Relaxed structures from a DFT study of Co (P63/mmc); in compression along [0001]

They can include metastable forms, forms that only their symmetry keeps from distorting, and reference structures, such as a clean host or a free molecule. Many lattices were held, and may come from another functional.

The crystal (Co, net moment 3.1 μB), relaxed in PBEsol with its compressive strain held at 0.8% and its other strains free:
{"group": "P6_3/mmc", "cell": {"a": 2.462, "c": 3.937}, "sites": [["Co", "2c", "1/3", "2/3", 0.25]]}

The crystal (Co, net moment 3.1 μB), relaxed in PBEsol with its compressive strain held at 2% and its other strains free:
{"group": "P6_3/mmc", "cell": {"a": 2.469, "c": 3.889}, "sites": [["Co", "2c", "1/3", "2/3", 0.25]]}

The crystal (Co, net moment 3.1 μB), relaxed in PBEsol with its compressive strain held at 4% and its other strains free:
{"group": "P6_3/mmc", "cell": {"a": 2.482, "c": 3.81}, "sites": [["Co", "2c", "1/3", "2/3", 0.25]]}

The crystal (Co, net moment 3.1 μB), relaxed in PBEsol with its compressive strain held at 6% and its other strains free:
{"group": "P6_3/mmc", "cell": {"a": 2.498, "c": 3.731}, "sites": [["Co", "2c", "1/3", "2/3", 0.25]]}

The crystal (Co, net moment 3 μB), relaxed in PBEsol with its compressive strain held at 8% and its other strains free:
{"group": "P6_3/mmc", "cell": {"a": 2.516, "c": 3.651}, "sites": [["Co", "2c", "1/3", "2/3", 0.25]]}

The crystal (Co, net moment 2.9 μB), relaxed in PBEsol with its compressive strain held at 10% and its other strains free:
{"group": "P6_3/mmc", "cell": {"a": 2.539, "c": 3.572}, "sites": [["Co", "2c", "1/3", "2/3", 0.25]]}

The crystal (Co, net moment 2.7 μB), relaxed in PBEsol with its compressive strain held at 12% and its other strains free:
{"group": "P6_3/mmc", "cell": {"a": 2.56, "c": 3.493}, "sites": [["Co", "2c", "1/3", "2/3", 0.25]]}

The crystal (Co, net moment 2.5 μB), relaxed in PBEsol with its compressive strain held at 14% and its other strains free:
{"group": "P6_3/mmc", "cell": {"a": 2.591, "c": 3.413}, "sites": [["Co", "2c", "1/3", "2/3", 0.25]]}

The crystal (Co, net moment 2.6 μB), relaxed in PBEsol with its compressive strain held at 18% and its other strains free:
{"group": "P6_3/mmc", "cell": {"a": 2.69, "c": 3.254}, "sites": [["Co", "2c", "1/3", "2/3", 0.25]]}

The crystal (Co, net moment 2.5 μB), relaxed in PBEsol with its compressive strain held at 17% and its other strains free:
{"group": "P6_3/mmc", "cell": {"a": 2.657, "c": 3.294}, "sites": [["Co", "2c", "1/3", "2/3", 0.25]]}

The crystal (Co, net moment 2.5 μB), relaxed in PBEsol with its compressive strain held at 16% and its other strains free:
{"group": "P6_3/mmc", "cell": {"a": 2.632, "c": 3.334}, "sites": [["Co", "2c", "1/3", "2/3", 0.25]]}

The crystal (Co, net moment 3.5 μB), relaxed in r2SCAN with its compressive strain held at 0.8% and its other strains free:
{"group": "P6_3/mmc", "cell": {"a": 2.474, "c": 3.982}, "sites": [["Co", "2c", "1/3", "2/3", 0.25]]}

The crystal (Co, net moment 3.5 μB), relaxed in r2SCAN with its compressive strain held at 2% and its other strains free:
{"group": "P6_3/mmc", "cell": {"a": 2.481, "c": 3.934}, "sites": [["Co", "2c", "1/3", "2/3", 0.25]]}

The crystal (Co, net moment 3.4 μB), relaxed in r2SCAN with its compressive strain held at 4% and its other strains free:
{"group": "P6_3/mmc", "cell": {"a": 2.494, "c": 3.854}, "sites": [["Co", "2c", "1/3", "2/3", 0.25]]}

The crystal (Co, net moment 3.4 μB), relaxed in r2SCAN with its compressive strain held at 6% and its other strains free:
{"group": "P6_3/mmc", "cell": {"a": 2.51, "c": 3.773}, "sites": [["Co", "2c", "1/3", "2/3", 0.25]]}

The crystal (Co, net moment 3.4 μB), relaxed in r2SCAN with its compressive strain held at 8% and its other strains free:
{"group": "P6_3/mmc", "cell": {"a": 2.532, "c": 3.693}, "sites": [["Co", "2c", "1/3", "2/3", 0.25]]}

The crystal (Co, net moment 3.4 μB), relaxed in r2SCAN with its compressive strain held at 10% and its other strains free:
{"group": "P6_3/mmc", "cell": {"a": 2.564, "c": 3.613}, "sites": [["Co", "2c", "1/3", "2/3", 0.25]]}

The crystal (Co, net moment 3.5 μB), relaxed in r2SCAN with its compressive strain held at 12% and its other strains free:
{"group": "P6_3/mmc", "cell": {"a": 2.6, "c": 3.532}, "sites": [["Co", "2c", "1/3", "2/3", 0.25]]}

The crystal (Co, net moment 3.6 μB), relaxed in r2SCAN with its compressive strain held at 16% and its other strains free:
{"group": "P6_3/mmc", "cell": {"a": 2.709, "c": 3.372}, "sites": [["Co", "2c", "1/3", "2/3", 0.25]]}

The crystal (Co, net moment 3.6 μB), relaxed in r2SCAN with its compressive strain held at 15% and its other strains free:
{"group": "P6_3/mmc", "cell": {"a": 2.673, "c": 3.412}, "sites": [["Co", "2c", "1/3", "2/3", 0.25]]}

The crystal (Co, net moment 3.5 μB), relaxed in r2SCAN with its compressive strain held at 14% and its other strains free:
{"group": "P6_3/mmc", "cell": {"a": 2.646, "c": 3.452}, "sites": [["Co", "2c", "1/3", "2/3", 0.25]]}

The crystal (Co, net moment 3.3 μB), relaxed in RPBE with its compressive strain held at 0.8% and its other strains free:
{"group": "P6_3/mmc", "cell": {"a": 2.521, "c": 4.039}, "sites": [["Co", "2c", "1/3", "2/3", 0.25]]}

The crystal (Co, net moment 3.2 μB), relaxed in RPBE with its compressive strain held at 2% and its other strains free:
{"group": "P6_3/mmc", "cell": {"a": 2.527, "c": 3.99}, "sites": [["Co", "2c", "1/3", "2/3", 0.25]]}

The crystal (Co, net moment 3.2 μB), relaxed in RPBE with its compressive strain held at 4% and its other strains free:
{"group": "P6_3/mmc", "cell": {"a": 2.54, "c": 3.908}, "sites": [["Co", "2c", "1/3", "2/3", 0.25]]}

The crystal (Co, net moment 3.2 μB), relaxed in RPBE with its compressive strain held at 6% and its other strains free:
{"group": "P6_3/mmc", "cell": {"a": 2.556, "c": 3.827}, "sites": [["Co", "2c", "1/3", "2/3", 0.25]]}

The crystal (Co, net moment 3.2 μB), relaxed in RPBE with its compressive strain held at 8% and its other strains free:
{"group": "P6_3/mmc", "cell": {"a": 2.575, "c": 3.745}, "sites": [["Co", "2c", "1/3", "2/3", 0.25]]}

The crystal (Co, net moment 3.2 μB), relaxed in RPBE with its compressive strain held at 10% and its other strains free:
{"group": "P6_3/mmc", "cell": {"a": 2.601, "c": 3.664}, "sites": [["Co", "2c", "1/3", "2/3", 0.25]]}

The crystal (Co, net moment 3.2 μB), relaxed in RPBE with its compressive strain held at 12% and its other strains free:
{"group": "P6_3/mmc", "cell": {"a": 2.634, "c": 3.583}, "sites": [["Co", "2c", "1/3", "2/3", 0.25]]}

The crystal (Co, net moment 3.3 μB), relaxed in RPBE with its compressive strain held at 16% and its other strains free:
{"group": "P6_3/mmc", "cell": {"a": 2.731, "c": 3.42}, "sites": [["Co", "2c", "1/3", "2/3", 0.25]]}

The crystal (Co, net moment 3.4 μB), relaxed in RPBE with its compressive strain held at 18% and its other strains free:
{"group": "P6_3/mmc", "cell": {"a": 2.801, "c": 3.338}, "sites": [["Co", "2c", "1/3", "2/3", 0.25]]}

The crystal (Co, net moment 3.2 μB), relaxed in RPBE with its compressive strain held at 14% and its other strains free:
{"group": "P6_3/mmc", "cell": {"a": 2.68, "c": 3.501}, "sites": [["Co", "2c", "1/3", "2/3", 0.25]]}
